Relaxed structures: Co(0001) on Sr-ended SrHfO3(010) (orthorhombic perovskite structure)

The metal film is strained to fit the substrate, and the learned potential PET-MAD placed it. DFT then relaxed the substrate's upper half and the film's two nearest planes, with the rest of the film rigid.

The substrate's slab alone (12 Hf, 36 O and 12 Sr atoms), relaxed in r2SCAN+rVV10:
60
Lattice="5.7537 5.781 0 -11.5074 5.781 0 0 0 25.6959" pbc="T T F"
O -4.426 4.439 5.5
O 1.328 4.439 5.5
O -9.958 7.33 5.503
O -4.205 7.33 5.503
O 1.549 7.33 5.503
O -4.426 10.22 5.5
Hf -5.697 2.867 5.801
Hf 0.056 2.867 5.801
Hf -8.687 5.758 5.801
Hf -2.933 5.758 5.801
Hf 2.821 5.758 5.801
Hf -5.697 8.648 5.801
O -1.362 1.367 6.042
O -7.269 4.258 6.043
O -1.515 4.258 6.043
O 4.238 4.258 6.043
O -7.115 7.149 6.042
O -1.362 7.149 6.042
Sr -2.845 2.738 7.725
O -5.348 2.977 7.725
O 0.405 2.977 7.725
Sr -5.786 5.629 7.725
Sr -0.032 5.629 7.725
O -9.036 5.868 7.725
O -3.282 5.868 7.725
O 2.471 5.868 7.725
Sr -8.598 8.519 7.725
Sr -2.845 8.519 7.725
O -5.348 8.758 7.725
Sr -5.786 11.41 7.725
O -1.185 1.202 9.551
O -7.442 4.093 9.552
O -1.688 4.093 9.552
O 4.065 4.093 9.552
O -6.939 6.984 9.551
O -1.185 6.984 9.551
Hf -5.736 2.92 9.819
Hf 0.018 2.92 9.819
Hf -8.646 5.809 9.819
Hf -2.892 5.809 9.819
Hf 2.861 5.81 9.819
Hf -5.736 8.701 9.819
O 1.714 1.733 10.037
O -4.587 4.623 10.038
O 1.167 4.623 10.038
O -4.04 7.514 10.037
O 1.714 7.514 10.037
O -4.587 10.404 10.038
Sr -0.117 0.222 11.659
Sr -2.758 3.112 11.659
Sr 2.996 3.112 11.659
Sr -5.87 6.003 11.659
Sr -0.117 6.003 11.659
Sr -2.758 8.893 11.659
O -0.337 2.755 11.81
O -8.288 5.645 11.81
O -2.534 5.645 11.81
O 3.22 5.645 11.81
O -6.091 8.536 11.81
O -0.337 8.536 11.81

The strained film alone (80 Co atoms), relaxed in r2SCAN+rVV10:
80
Lattice="5.7537 5.781 0 -11.5074 5.781 0 0 0 25.6959" pbc="T T F"
Co 0.616 1.222 14.02
Co -3.412 2.378 14.02
Co -1.11 2.956 14.02
Co 1.191 3.534 14.02
Co -5.138 4.112 14.02
Co 3.493 4.112 14.02
Co -2.836 4.69 14.02
Co -9.165 5.268 14.02
Co -0.535 5.268 14.02
Co -6.864 5.847 14.02
Co 1.767 5.846 14.02
Co -4.562 6.425 14.02
Co 4.068 6.425 14.02
Co -2.261 7.003 14.02
Co -8.59 7.581 14.02
Co 0.041 7.581 14.02
Co -6.288 8.159 14.02
Co -3.987 8.737 14.02
Co -1.685 9.315 14.02
Co -5.713 10.471 14.02
Co -0.366 0.232 15.978
Co -2.092 1.966 15.978
Co 0.209 2.544 15.978
Co -6.12 3.123 15.978
Co 2.511 3.123 15.978
Co -3.819 3.701 15.978
Co -1.517 4.279 15.978
Co -7.846 4.857 15.978
Co 0.784 4.857 15.978
Co -5.545 5.435 15.978
Co 3.086 5.435 15.978
Co -3.243 6.013 15.978
Co -9.572 6.591 15.978
Co -0.942 6.591 15.978
Co -7.271 7.169 15.978
Co 1.36 7.169 15.978
Co -4.969 7.747 15.978
Co -2.668 8.325 15.978
Co -6.695 9.482 15.978
Co -4.394 10.06 15.978
Co 0.615 1.226 18.053
Co -3.413 2.382 18.053
Co -1.112 2.96 18.053
Co 1.19 3.538 18.053
Co -5.139 4.116 18.053
Co 3.491 4.116 18.053
Co -2.838 4.694 18.053
Co -9.167 5.272 18.053
Co -0.536 5.272 18.053
Co -6.865 5.851 18.053
Co 1.765 5.851 18.053
Co -4.564 6.429 18.053
Co 4.067 6.429 18.053
Co -2.262 7.007 18.053
Co -8.591 7.585 18.053
Co 0.039 7.585 18.053
Co -6.29 8.163 18.053
Co -3.988 8.741 18.053
Co -1.687 9.319 18.053
Co -5.715 10.475 18.053
Co -0.344 0.262 20.057
Co -2.071 1.997 20.057
Co 0.231 2.575 20.057
Co -6.098 3.153 20.057
Co 2.532 3.153 20.057
Co -3.797 3.731 20.057
Co -1.495 4.309 20.057
Co -7.824 4.887 20.057
Co 0.806 4.887 20.057
Co -5.523 5.465 20.057
Co 3.108 5.465 20.057
Co -3.221 6.043 20.057
Co -9.55 6.621 20.057
Co -0.92 6.621 20.057
Co -7.249 7.2 20.057
Co 1.382 7.2 20.057
Co -4.947 7.778 20.057
Co -2.646 8.356 20.057
Co -6.673 9.512 20.057
Co -4.372 10.09 20.057
